Relaxed structures from a DFT study of an O vacancy near the interface of amorphous Al2O3 on amorphous SiO2

They can include metastable forms and reference structures, such as a clean host or a free molecule. Learned potentials proposed many of the starting structures, and made any amorphous part.

A periodic cell (Al104O295Si70, charge +1, net moment 1 μB), relaxed in HSE06:
469
Lattice="11 11 0 -11 11 0 0 0 24.3453" pbc="T T T"
Al 2.354 19.483 0.021
Al 2.392 8.398 0.11
Al -5.675 12.022 0.093
Al 5.357 12.025 0.13
Al 2.511 13.922 0.119
Al 2.468 2.933 0.154
Si 7.114 7.465 0.222
O 2.875 17.365 0.192
O 2.896 6.366 0.279
Si -3.868 7.447 0.277
O 1.018 1.972 0.372
Si -2.115 5.179 0.427
O -6.843 8.747 0.35
O 4.196 8.731 0.366
O 1.057 12.969 0.363
Si -2.122 16.202 0.373
O -6.941 13.191 0.478
O 4.079 13.183 0.494
O -8.653 10.342 0.586
Al 5.987 15.848 0.584
Al -5.035 15.864 0.551
O 2.378 10.291 0.655
Al -10.169 11.244 0.772
Al 0.896 11.232 0.778
Al -0.474 13.851 0.78
Al -0.5 2.828 0.876
O -1.585 12.593 1.03
O -3.37 4.38 1.146
O 6.051 6.586 1.147
O -3.38 15.381 1.082
O -4.945 6.572 1.181
O 8.084 8.347 1.227
O 9.436 12.549 1.215
Al -1.164 18.788 1.212
Al -1.137 7.773 1.282
O -2.899 8.317 1.292
Al 3.854 10.017 1.644
Al -7.202 10.058 1.589
O -1.52 17.065 1.648
O -1.461 6.051 1.661
O -5.899 11.239 1.719
O 1.834 19.046 1.663
O 2.636 3.692 1.79
O 1.935 8.023 1.798
O 5.127 11.239 1.75
O 2.639 14.699 1.754
Al 2.377 17.383 1.906
Al 2.422 6.336 2.027
O -5.57 15.105 2.043
O 5.423 15.124 2.068
Al -6.839 13.937 2.165
Al 4.173 13.955 2.161
O -0.077 3.533 2.435
Al -2.54 12.241 2.37
O -0.084 14.576 2.354
O -10.391 10.889 2.524
O -0.44 8.54 2.647
O 0.635 10.928 2.554
Al 8.49 12.308 2.599
O -0.502 19.546 2.591
O -3.551 10.853 2.705
Al 7.415 9.145 2.8
O 7.473 10.88 2.811
O 1.185 5.527 2.926
Al -5.584 6.795 2.911
Al 5.471 6.865 2.886
O 5.788 8.554 2.885
Al -3.598 9.105 2.858
Al 1.272 9.239 2.934
Al -3.918 15.154 2.898
Al -0.679 16.176 2.94
O 1.153 16.585 2.876
Al 1.241 20.217 2.871
Al -3.883 4.141 3
Al -0.673 5.15 2.987
O -5.198 8.471 2.973
O 7.052 13.302 3.123
Al 1.527 14.769 3.138
Al 1.531 3.713 3.227
O -7.946 9.876 3.164
O 3.075 9.92 3.214
Al -5.097 11.864 3.249
O -3.869 13.295 3.157
O 3.66 17.483 3.175
O 3.77 6.426 3.283
Al 5.902 11.892 3.28
O -6.559 13.008 3.628
O 4.339 13.014 3.635
O -2.263 15.274 3.62
O -2.251 4.403 3.679
O -1.451 12.447 3.753
O -4.504 16.71 3.795
Al 0.321 0.917 3.934
O 1.678 2.016 3.909
O -4.678 5.618 3.915
Al 0.233 11.992 3.901
O 9.59 12.369 3.988
O 1.51 13.162 4.016
O 8.366 8.41 4.065
O -2.596 8.491 4.133
O -0.822 6.278 4.305
O -0.892 17.276 4.288
Al -0.822 19.026 4.317
Al -0.807 8.013 4.397
O 2.734 15.153 4.423
O 2.815 4.073 4.454
O 0.966 19.544 4.498
O 0.956 8.706 4.629
O -5.474 10.819 4.648
Al -7.155 10.246 4.679
Al 3.824 10.357 4.727
O 5.508 10.911 4.734
Al -2.095 13.796 4.727
Al 3.042 16.824 4.787
Al 3.309 5.667 4.904
Al -7.83 13.321 5.003
Al 3.093 13.401 4.986
Al -1.874 5.207 5.33
Al -1.581 2.378 5.43
O -0.106 3.293 5.418
O -0.649 14.612 5.358
Al -1.789 16.249 5.418
O -10.749 10.916 5.452
O -0.016 11.239 5.55
O -7.465 8.759 5.602
O 3.577 8.865 5.649
O -8.008 11.508 5.588
O 2.845 11.566 5.576
Al -4.506 16.827 5.631
Al -4.776 5.969 5.744
Al 7.864 8.295 5.771
O 4.775 5.313 5.865
Al -3.051 8.239 5.857
O -3.362 15.128 5.851
O 4.396 16.805 5.851
O -2.631 3.643 6.047
O -3.034 6.367 5.952
O 6.085 7.645 6.016
Al 1.92 8.32 6.013
Al 1.836 19.336 5.975
O 7.982 10.087 6.072
O -3.073 10.156 6.149
O -2.871 17.531 6.098
O 1.95 17.589 6.119
O 2.26 6.584 6.154
O -4.863 7.752 6.188
O -1.197 8.158 6.192
Al -4.652 11.049 6.247
O -2.4 12.803 6.196
O -1.136 19.421 6.164
Al 6.508 11.06 6.26
Al -1.668 11.202 6.313
Al 9.708 10.444 6.442
Al -9.408 11.158 6.588
Al 1.452 11.166 6.576
O -0.705 5.468 6.71
O 6.531 12.671 6.726
O -7.524 13.909 6.716
O 3.5 14.006 6.661
O 9.488 12.24 6.755
O -4.913 12.65 6.763
O -0.692 16.518 6.817
Al -6.304 8.452 6.889
Al 4.784 8.486 6.857
Al -0.016 3.932 7.019
Al -3.717 13.812 7.034
Al -0.095 14.909 6.975
O 6.072 15.591 6.976
O -5.494 9.954 7.247
Al 7.115 14.196 7.16
Al 4.329 15.575 7.249
O -9.32 9.522 7.348
O 5.699 9.909 7.259
O 1.628 9.557 7.366
Al -6.565 15.344 7.374
Al -1.131 6.941 7.575
O 1.474 15.19 7.635
Al -1.21 17.987 7.608
O 1.244 1.441 7.715
O 1.544 4.225 7.684
O 1.291 12.486 7.725
Al 1.77 16.921 7.825
Al 1.931 5.904 7.899
O -1.183 11.097 8.032
O 10.108 10.489 8.193
Al -0.511 1.327 8.348
Al 2.465 2.775 8.265
O 3.642 5.77 8.324
Al 2.555 13.844 8.261
O -0.934 14.053 8.299
O 3.472 16.821 8.331
O -0.886 3.132 8.37
O 0.539 6.981 8.402
O -2.184 8.25 8.47
O -7.046 8.684 8.524
O 3.994 8.732 8.468
O 0.45 18.003 8.461
O -2.254 19.138 8.534
O -2.224 5.81 8.745
Al -0.224 12.472 8.68
O -3.586 14.249 8.818
O -2.313 16.699 8.76
Al -8.591 9.376 9.019
Al 2.458 9.4 9.007
Al -5.351 9.597 8.982
Al 5.721 9.57 9.008
Al -2.118 9.903 9.044
O 7.369 14.399 8.95
O -6.819 14.498 9.047
O 4.233 14.579 8.958
Al 8.94 9.725 9.25
O -3.751 10.452 9.246
Al -2.005 4.134 9.317
O 7.318 10.368 9.348
Al -2.042 15.06 9.315
Al -3.17 7.138 9.406
Al -3.259 18.005 9.425
O -4.76 7.944 9.605
O 6.206 7.887 9.624
O -6.008 11.067 9.729
O 5.053 11.076 9.709
Al -5.143 14.608 9.694
Al 5.823 14.664 9.82
O 1.857 2.719 9.944
O 1.848 13.7 9.933
O -8.615 10.843 9.989
O 2.45 10.86 9.991
Al 3.742 5.26 10.135
O 1.767 5.458 10.108
Al 3.678 16.345 10.141
O -0.195 1.038 10.188
Al 0.691 6.891 10.198
O 1.71 16.436 10.164
Al 0.666 17.889 10.238
O 1.924 8.207 10.284
O -0.075 11.98 10.34
O 1.877 19.21 10.319
O -5.367 16.222 10.362
O 5.56 16.289 10.384
Al -4.374 11.633 10.502
Al 6.66 11.634 10.509
O -1.429 9.86 10.633
Al -9.45 12.233 10.835
O -1.178 15.085 10.837
O -1.218 4.19 10.873
O 9.519 9.872 10.859
O -2.7 12.136 10.938
Al 1.677 12.223 10.93
O 8.273 12.218 10.92
O -5.038 13.387 11.005
O -3.213 6.754 11.11
O 4.013 6.811 11.111
O -0.672 7.254 11.148
Al -7.019 10.807 11.13
Al 4.062 10.794 11.128
O 5.913 13.404 11.075
O -3.234 17.714 11.146
O 3.988 17.88 11.111
Al 5.859 6.915 11.223
Al -5.138 6.968 11.186
Si -1.353 11.329 11.242
Si 9.633 11.421 11.218
O -0.709 18.229 11.169
Al 1.483 3.96 11.253
Al 1.471 14.953 11.284
Si 2.954 7.944 11.597
Si 2.909 18.976 11.632
O 3.287 4.137 11.66
O 3.28 15.131 11.669
O 3.729 9.275 11.847
O -7.354 9.317 11.924
O -5.227 10.921 11.934
O 5.799 10.928 11.944
Si -1.937 7.083 12.118
O 3.125 11.946 12.105
O -7.939 11.978 12.079
O -3.385 14.949 12.133
O 0.925 2.372 12.207
O -3.409 3.981 12.201
Si -1.955 18.029 12.152
O 0.966 13.326 12.254
Si -1.808 15.23 12.338
Si -1.832 4.305 12.368
Si -4.565 13.96 12.512
O 0.895 4.983 12.562
Si 6.435 13.964 12.569
O 0.871 15.925 12.617
O 10.158 11.638 12.728
O 2.006 7.377 12.751
O 6.016 7.737 12.776
O -4.97 7.769 12.751
O -0.817 11.524 12.751
O 1.964 18.34 12.753
O -1.754 5.767 13.028
O -1.731 16.683 13.01
O -2.409 8.275 13.098
Si 3.706 4.026 13.245
O -5.684 14.883 13.225
O -2.419 19.183 13.171
Si -0.234 2.022 13.322
Si -0.227 12.936 13.327
O -1.297 14.111 13.348
O 5.306 14.88 13.278
Si 3.701 15.02 13.262
O -1.279 3.218 13.394
Si 1.642 5.986 13.545
Si 6.11 11.242 13.503
Si -4.92 11.254 13.486
O -4.171 12.707 13.456
O 6.845 12.7 13.495
Si 1.62 16.961 13.569
Si -7.762 12.111 13.711
Si 3.274 12.095 13.747
Si -3.909 8.424 13.763
Si 7.076 8.387 13.793
O 3.074 5.308 14.007
O -7.853 13.698 13.999
O 3.153 13.681 14.011
O 3.058 16.295 14.024
O -4.093 10.03 14.081
O 6.924 10.003 14.08
O -6.35 11.495 14.19
O 4.68 11.473 14.218
O -8.875 11.236 14.465
O 2.145 11.221 14.476
O 0.688 6.407 14.754
O 0.674 17.4 14.774
O 0.141 1.764 14.86
O 0.129 12.711 14.87
O -3.957 7.743 15.228
O 6.988 7.729 15.262
Si 1.068 11.637 15.617
Si -9.95 11.661 15.6
O 0.233 21.4 16.137
Si -0.002 6.529 16.193
O 0.274 10.371 16.162
Si -0.019 17.537 16.208
O -1.182 5.448 16.447
O -0.637 8.002 16.423
O -1.202 16.453 16.442
O -0.646 19.014 16.428
Si -4.134 7.85 16.826
O -9.182 12.34 16.82
O 1.832 12.349 16.817
Si 6.852 7.853 16.86
O -5.597 7.287 17.227
Si -0.305 20.361 17.249
O 1.159 6.293 17.275
O 5.393 7.311 17.289
Si -0.312 9.342 17.259
O -3.919 9.425 17.282
O 7.098 9.429 17.292
O 1.138 17.304 17.295
O -3.193 6.743 17.536
O -2.854 12.196 17.596
O 8.158 12.2 17.588
O -3.208 17.735 17.552
O 1.685 3.757 17.708
O 1.704 14.769 17.689
Si -2.169 16.526 17.749
Si -2.15 5.54 17.754
O -2.797 4.034 17.947
O -7.775 8.341 17.917
O 3.19 8.323 17.95
O -2.811 15.02 17.94
O -1.567 9.984 18.019
O 9.449 9.989 18.04
Si 1.861 2.229 18.142
Si -3.048 10.594 18.056
Si 7.969 10.601 18.06
Si 1.871 13.244 18.136
Si 1.859 5.255 18.268
O 3.419 5.689 18.288
Si -6.772 7.121 18.287
Si 4.204 7.115 18.326
Si 1.858 16.263 18.269
O 3.416 16.708 18.282
O 0.737 20.019 18.418
O 0.701 9 18.452
Si -2.99 13.529 18.581
Si 8.016 13.536 18.571
O -7.704 13.021 18.86
O 3.304 13.027 18.855
O -1.257 6.09 18.999
Si -8.777 9.011 18.983
Si 2.192 9.014 19.005
O -1.268 17.059 18.991
O 0.75 1.695 19.217
O 2.622 10.53 19.24
O 0.755 12.722 19.212
O -4.467 13.298 19.237
O 6.531 13.301 19.212
O -8.351 10.521 19.257
O -3.727 10.77 19.529
O 7.288 10.781 19.531
O 1.113 5.284 19.714
O 1.106 16.257 19.713
O -1.94 2.439 19.831
O -6.266 7.269 19.838
O -1.94 13.443 19.838
O 4.681 7.259 19.884
Si -7.666 11.801 19.925
Si 3.335 11.798 19.91
Si -4.656 11.957 20.147
Si 6.34 11.963 20.127
O -6.164 11.433 20.24
O 4.838 11.414 20.201
Si -0.333 5.762 20.292
Si -0.343 16.743 20.279
O 2.354 19.128 20.337
O 2.311 8.158 20.375
Si 0.801 1.389 20.823
Si 0.812 12.403 20.816
Si -7.321 7.523 21.047
O -1.27 4.706 21.064
Si 3.63 7.549 21.087
O -1.275 15.703 21.083
Si -1.419 3.138 21.208
O -8.613 12.228 21.195
O 2.398 12.231 21.185
Si -1.414 14.132 21.219
O -0.012 0.102 21.338
O -0.012 11.121 21.321
O -0.016 6.826 21.436
O -0.04 17.854 21.377
O 0.071 2.609 21.578
O 6.632 12.338 21.64
O 0.085 13.621 21.579
O -4.34 12.322 21.661
O 3.367 17.204 21.91
O 3.317 6.245 21.973
O -6.679 8.611 22.055
O 4.29 8.659 22.053
O -1.049 8.979 22.155
O -1.119 19.979 22.154
O -2.44 2.848 22.42
O -2.414 13.816 22.446
Si -0.87 10.515 22.568
Si 10.092 10.514 22.567
Si -0.019 18.876 22.607
Si 0.026 7.87 22.653
O 8.674 11.249 22.742
O -2.312 11.207 22.756
Si -3.264 12.496 22.832
Si 7.71 12.53 22.806
O 1.483 19.383 22.913
O 1.535 8.345 22.983
O 2.482 15.094 23.247
O 2.434 4.122 23.294
Si 3.385 5.404 23.341
Si -5.955 9.167 23.349
Si 5.031 9.188 23.345
O -5.917 10.739 23.349
Si 3.422 16.39 23.299
O 5.09 10.756 23.376
O 6.458 8.425 23.497
O 4.918 4.929 23.587
O -4.53 8.421 23.561
O 4.95 15.933 23.603
O -3.002 6.265 23.898
O -3.023 17.276 23.852
O -0.15 10.527 23.997
O -0.207 21.495 24.008
O -0.503 7.387 24.103
O -0.527 18.337 24.05
O -1.017 4.184 24.25
O -4.119 12.707 24.192
O 6.878 12.752 24.169
O -0.998 15.238 24.199

A periodic cell (Al104O295Si70), relaxed in HSE06:
469
Lattice="11 11 0 -11 11 0 0 0 24.3453" pbc="T T T"
Al -8.833 8.942 0.011
Al 2.09 8.977 0.021
Al 2.492 2.875 0.054
Al 5.394 12.098 0.079
O -6.844 13.313 0.099
Al 2.457 13.881 0.089
O 0.926 2.031 0.199
Si 7.035 7.505 0.204
O 3.931 9.008 0.248
O 0.912 13.064 0.244
Si -3.943 7.474 0.308
O -7.008 9.059 0.296
Si -2.187 5.234 0.448
O 3.106 6.184 0.395
O 4.085 13.217 0.444
Si -2.208 16.285 0.38
O 3.049 17.143 0.356
Al -5.175 15.838 0.536
O -8.85 10.64 0.636
Al 5.915 15.856 0.614
O 2.152 10.654 0.698
Al -0.487 2.907 0.818
Al -0.526 13.949 0.822
Al -10.533 11.417 0.863
Al 0.442 11.447 0.911
O 5.955 6.605 1.08
O -3.472 15.488 1.054
O -1.342 1.44 1.247
O -3.424 4.412 1.161
O -5.001 6.574 1.204
Al -1.179 7.805 1.224
O 8.06 8.377 1.18
O -1.301 12.428 1.248
Al -1.175 18.813 1.159
O -2.936 8.367 1.262
Al -7.321 10.406 1.546
O 1.813 8.191 1.606
Al 3.686 10.279 1.567
O -1.559 17.124 1.646
O 1.817 19.16 1.568
O -1.504 6.092 1.67
O 5.116 11.303 1.701
O -6.09 11.667 1.699
O 2.685 3.229 1.806
O 2.526 14.512 1.775
Al 2.363 6.52 1.907
Al 2.353 17.493 1.897
O -5.66 15.014 1.988
Al -6.691 13.57 2.059
O 5.367 15.108 2.09
Al 4.116 13.93 2.155
O -0.082 3.514 2.423
O -0.194 14.63 2.414
O -0.494 8.559 2.597
O -10.509 10.928 2.606
Al -2.469 12.295 2.552
Al 8.539 12.292 2.581
O -0.491 19.525 2.558
O 1.208 5.503 2.713
O 7.491 10.886 2.746
O 0.493 10.983 2.669
Al 5.322 6.925 2.766
O 5.796 8.568 2.845
Al 7.416 9.143 2.752
O -3.525 10.909 2.817
O 1.135 16.619 2.825
Al 1.216 20.283 2.843
Al -0.646 5.154 2.94
Al -5.613 6.836 2.927
Al -3.594 9.163 2.87
Al 1.195 9.32 2.89
O -3.851 13.395 2.868
Al -3.954 15.2 2.864
Al -3.902 4.158 2.999
O -5.168 8.485 2.964
Al -0.805 16.222 2.999
Al 1.596 3.665 3.118
O -7.996 10.002 3.115
O 7.088 13.305 3.056
Al 1.453 14.797 3.148
O 3.617 6.608 3.248
O 3.013 10.018 3.159
Al 5.921 11.907 3.234
O 3.625 17.58 3.209
O 4.323 12.994 3.634
O -2.254 4.427 3.656
O -2.402 15.537 3.675
O -4.752 16.741 3.715
Al -4.841 12.169 3.766
O -6.464 13.102 3.822
O -4.696 5.634 3.915
Al 0.298 0.968 4.018
O 1.673 2.022 3.981
O 8.401 8.425 4.016
O 9.543 12.366 4.035
O -2.585 8.4 4.09
Al 0.147 12.021 4.069
O -1.539 12.472 4.053
O 1.431 13.201 4.112
O -0.744 6.233 4.31
Al -0.788 7.971 4.326
Al -0.794 18.99 4.27
O 2.741 15.166 4.368
O -0.814 17.256 4.426
O 2.691 4.142 4.466
O 0.966 8.595 4.51
O 0.98 19.591 4.478
Al -7.179 10.346 4.62
O -5.489 10.701 4.636
Al 3.816 10.43 4.656
O 5.531 10.901 4.677
Al 3.134 5.767 4.808
Al 3.043 16.825 4.762
Al -7.829 13.418 5.032
Al 3.051 13.439 4.988
Al -1.852 5.171 5.312
O -3.912 12.463 5.354
Al -1.928 16.111 5.399
Al -1.633 2.335 5.5
O -0.146 3.208 5.49
O -10.771 10.936 5.513
O 0.17 10.944 5.532
Al -4.815 17.11 5.458
O -7.416 8.851 5.573
O 3.526 8.94 5.58
O -7.995 11.561 5.626
O 2.926 11.629 5.61
Al -2.255 13.329 5.554
O -0.785 14.532 5.575
Al -4.8 5.963 5.744
Al 7.817 8.259 5.677
O 4.556 5.541 5.828
Al -3.049 8.146 5.798
O 4.392 16.75 5.83
O -3.02 6.341 5.944
O 6.005 7.849 5.914
O -3.12 17.436 5.889
Al 1.915 19.379 5.922
O -2.647 3.646 6.047
Al 1.878 8.377 5.951
Al -4.378 10.932 6.029
O 2.136 6.644 6.126
O 7.963 10.041 6.071
O 1.961 17.63 6.088
O -1.138 19.426 6.134
O -4.859 7.768 6.193
O -1.131 8.213 6.195
O -2.96 9.926 6.168
Al 6.501 11.057 6.218
O -3.111 14.842 6.192
Al 9.678 10.439 6.454
Al -1.327 10.498 6.498
Al -9.392 11.185 6.602
Al 1.552 11.189 6.611
O 6.55 12.685 6.631
O -0.705 5.449 6.715
O 3.411 14.069 6.689
Al 4.709 8.62 6.814
Al -6.207 8.675 6.833
O 9.429 12.199 6.83
O -7.439 13.98 6.755
O -1.656 12.25 6.851
O 6.083 15.605 6.994
O -0.971 16.606 6.979
Al -0.028 3.901 7.055
O -5.331 10.159 7.246
Al 7.101 14.195 7.16
Al -0.326 15.003 7.177
O -9.28 9.527 7.334
O 1.684 9.544 7.349
O 5.652 9.996 7.275
Al 4.338 15.573 7.273
Al 4.468 4.514 7.38
Al -0.93 18.242 7.481
Al -1.129 6.902 7.613
Al -3.981 15.238 7.638
O 1.251 1.452 7.744
O 1.534 4.244 7.696
O 1.181 12.506 7.7
O 1.332 15.272 7.652
Al 1.893 5.941 7.807
Al 1.827 16.948 7.785
O 10.086 10.385 8.199
O -0.85 10.481 8.218
Al 2.366 13.879 8.196
Al 2.491 2.835 8.301
O 3.498 16.86 8.308
Al -0.506 1.278 8.373
O -0.88 3.084 8.401
O 3.564 5.835 8.361
O 0.516 6.938 8.447
Al -0.559 12.318 8.364
O 0.58 18.089 8.431
O 3.989 8.736 8.461
O -6.928 8.835 8.474
O -1.035 14.074 8.521
O -2.166 8.122 8.56
O -2.156 18.914 8.592
O -2.259 5.705 8.748
O -2.938 16.238 8.776
Al -8.516 9.406 8.991
Al 2.434 9.384 9.001
Al 5.706 9.512 9.002
Al -5.235 9.673 8.989
O 7.367 14.326 8.952
O 4.276 14.661 8.975
O -3.901 14.033 9.064
O -6.913 14.566 9.127
Al -2.01 4.055 9.349
Al 8.941 9.58 9.27
Al -2.037 9.714 9.267
O -3.633 10.433 9.346
Al -3.223 7.015 9.408
O 7.325 10.232 9.369
Al -3.316 17.831 9.372
O 6.197 7.798 9.574
O -4.736 7.959 9.62
Al -2.279 14.714 9.594
O 5.072 11.033 9.709
O -5.896 11.184 9.726
Al 5.846 14.652 9.839
O 2.441 10.866 9.945
O 1.919 13.762 9.918
O 1.83 2.723 9.971
O -8.531 10.874 9.951
Al -5.361 14.528 9.978
Al 3.741 16.322 10.097
O -0.167 0.958 10.189
Al 3.66 5.305 10.173
O 1.752 5.438 10.236
Al 0.691 6.865 10.237
O -0.136 12.037 10.192
O 1.754 16.461 10.156
Al 0.735 17.912 10.236
O 1.897 8.211 10.295
O 1.945 19.242 10.297
O 5.643 16.302 10.382
Al 6.667 11.56 10.501
Al -4.291 11.702 10.528
O -5.455 16.195 10.506
Al -9.427 12.216 10.827
Al 1.607 12.26 10.795
O -1.198 4.145 10.894
O 9.544 9.799 10.861
O -1.506 9.933 10.891
O 8.291 12.148 10.859
O -2.65 12.354 10.852
O -1.378 15.148 10.993
O -3.203 6.745 11.135
O 3.993 6.866 11.112
Al 4.023 10.807 11.099
Al -6.938 10.852 11.1
O 5.926 13.373 11.081
O -3.202 17.703 11.115
O 4.028 17.87 11.076
O -0.665 18.213 11.149
Al 5.846 6.896 11.229
Al -5.116 6.973 11.205
O -0.67 7.255 11.187
Si 9.642 11.352 11.204
Si -1.333 11.48 11.218
Al 1.473 3.928 11.319
O -5.121 13.384 11.296
Al 1.552 14.98 11.278
Si 2.92 7.969 11.619
Si 2.986 18.994 11.6
O 3.35 15.157 11.664
O 3.277 4.105 11.762
O -7.239 9.326 11.84
O 3.659 9.318 11.885
O -5.119 10.904 11.945
O 5.797 10.89 11.94
O 3.1 11.992 12.034
O -7.923 11.963 12.063
Si -1.938 18.076 12.121
O 0.911 2.311 12.221
O -3.395 3.943 12.191
Si -1.936 7.061 12.152
O 0.954 13.392 12.182
Si -1.819 4.268 12.385
O -3.453 14.979 12.496
Si -1.875 15.313 12.52
Si 6.453 13.923 12.571
O 0.944 15.98 12.597
O 0.864 4.916 12.651
O 10.125 11.591 12.725
O -0.852 11.709 12.737
O 2.051 18.39 12.749
O 1.99 7.332 12.753
O -4.978 7.71 12.8
O 6.02 7.716 12.777
Si -4.612 13.942 12.782
O -1.75 5.729 13.041
O -1.731 16.801 13.088
O -2.435 19.252 13.11
O -2.42 8.217 13.167
Si -0.254 1.965 13.327
Si -0.18 13.06 13.337
O 5.336 14.83 13.31
Si 3.737 15.022 13.259
O -1.292 3.167 13.411
Si 3.641 3.98 13.358
Si -4.916 11.191 13.526
Si 6.093 11.223 13.494
O 6.879 12.655 13.483
O -1.201 14.266 13.509
O -5.759 14.827 13.487
Si 1.615 5.963 13.582
O -4.165 12.64 13.635
Si 1.699 17.001 13.554
Si -7.793 12.054 13.701
Si 3.249 12.107 13.671
Si -3.921 8.358 13.82
Si 7.075 8.38 13.79
O 3.122 13.691 13.975
O 3.127 16.316 14.018
O 3.016 5.273 14.106
O 6.871 9.982 14.114
O -7.943 13.624 14.051
O -4.136 9.954 14.153
O -6.383 11.428 14.16
O 4.658 11.511 14.173
O -8.916 11.146 14.407
O 2.137 11.186 14.378
O 0.672 6.446 14.773
O 0.762 17.434 14.769
O 0.126 1.702 14.864
O 0.229 12.764 14.858
O -3.97 7.672 15.284
O 7.016 7.705 15.26
Si -9.948 11.596 15.575
Si 1.107 11.612 15.556
O 0.238 10.385 16.091
O 0.219 21.365 16.147
Si 0.017 6.506 16.226
Si 0.075 17.487 16.21
O -1.177 5.434 16.439
O -1.129 16.421 16.412
O -0.592 7.982 16.484
O -0.543 18.954 16.49
O 1.951 12.245 16.755
O -9.111 12.267 16.758
Si -4.118 7.793 16.883
Si 6.88 7.796 16.864
Si -0.276 9.367 17.238
O 1.174 6.186 17.29
O -5.563 7.209 17.311
O 5.448 7.191 17.317
O -3.894 9.375 17.321
O 7.098 9.373 17.324
O 1.224 17.165 17.279
Si -0.268 20.328 17.281
O -2.819 12.158 17.549
O -3.128 17.708 17.53
O -3.158 6.702 17.588
O 8.205 12.132 17.578
O 1.686 14.623 17.741
Si -2.093 16.496 17.72
O 1.629 3.636 17.752
Si -2.121 5.488 17.76
O -2.75 3.973 17.918
O -7.821 8.124 17.899
O 3.176 8.123 17.866
O -2.74 14.991 17.882
O -1.534 9.968 18.025
Si 1.872 2.098 18.121
O 9.458 9.904 18.062
Si 7.99 10.543 18.075
Si -3.018 10.57 18.052
Si 1.921 13.085 18.113
Si 1.871 5.14 18.281
O 3.448 5.533 18.277
Si -6.76 6.98 18.336
Si 4.223 6.97 18.317
Si 1.91 16.126 18.281
O 3.482 16.533 18.309
O 0.791 9.109 18.401
Si -2.927 13.504 18.521
Si 8.07 13.48 18.547
O 0.792 20.077 18.456
Si 2.283 8.943 18.917
O 3.343 12.943 18.872
O -7.698 12.951 18.864
O -1.218 5.998 19.012
Si -8.708 8.935 18.962
O -1.198 17.006 18.979
O 0.785 1.42 19.146
O -8.074 10.389 19.124
O 2.933 10.389 19.085
O 0.82 12.41 19.123
O -4.412 13.308 19.165
O 6.578 13.27 19.17
O -3.683 10.787 19.526
O 7.337 10.761 19.554
O 1.146 5.203 19.735
O 1.162 16.192 19.72
O -1.89 2.384 19.811
O -1.864 13.405 19.768
O -6.299 7.197 19.89
O 4.654 7.178 19.88
Si -7.59 11.703 19.891
Si 3.429 11.678 19.881
Si -4.585 12.005 20.129
Si 6.415 11.972 20.141
Si -0.304 5.669 20.307
O 2.309 8.134 20.316
O 4.927 11.432 20.296
O -6.084 11.496 20.304
Si -0.286 16.679 20.277
O 2.353 19.117 20.356
Si 0.835 1.255 20.779
Si 0.862 12.256 20.755
O -1.257 4.627 21.093
Si -7.329 7.538 21.107
Si 3.616 7.551 21.083
O -8.601 11.983 21.146
O 2.419 11.962 21.136
Si -1.252 14.053 21.135
O -1.234 15.639 21.07
Si -1.288 3.044 21.177
O 0.304 13.646 21.328
O -0.101 0.129 21.439
O 0.265 2.63 21.376
O 0.009 6.755 21.427
O -0.086 11.145 21.421
O 0.038 17.777 21.384
O 6.766 12.446 21.615
O -4.197 12.458 21.599
O 3.278 6.313 22.031
O -6.698 8.726 22.01
O 4.276 8.746 21.953
O 3.377 17.269 22.033
O -1.082 8.91 22.098
O -1.095 19.892 22.104
O -2.061 13.578 22.441
O -2.119 2.586 22.479
Si 0.005 7.824 22.612
Si -0.927 10.418 22.608
Si 10.037 10.403 22.613
Si 0.024 18.821 22.592
O -2.396 11.032 22.819
O 8.567 11.026 22.816
Si -3.152 12.449 22.803
Si 7.801 12.441 22.826
O 1.483 8.424 22.89
O 1.494 19.432 22.89
O 2.532 15.05 23.208
O 2.398 4.157 23.281
Si -6.001 9.266 23.331
Si 4.926 9.298 23.29
O -5.727 10.811 23.301
O 5.096 10.866 23.284
Si 3.424 5.386 23.351
O -6.016 15.92 23.426
Si 3.481 16.336 23.353
O 5.034 15.864 23.527
O -4.668 8.393 23.599
O 6.31 8.495 23.556
O -3.03 17.386 23.82
O -3.049 6.319 23.915
O -0.474 18.301 24.038
O -0.499 7.355 24.072
O -0.208 10.37 24.058
O -0.276 21.342 24.074
O -1.11 4.232 24.249
O 6.975 12.738 24.18
O -3.958 12.764 24.156
O -1.133 15.258 24.217
Al -5.564 12.158 24.328
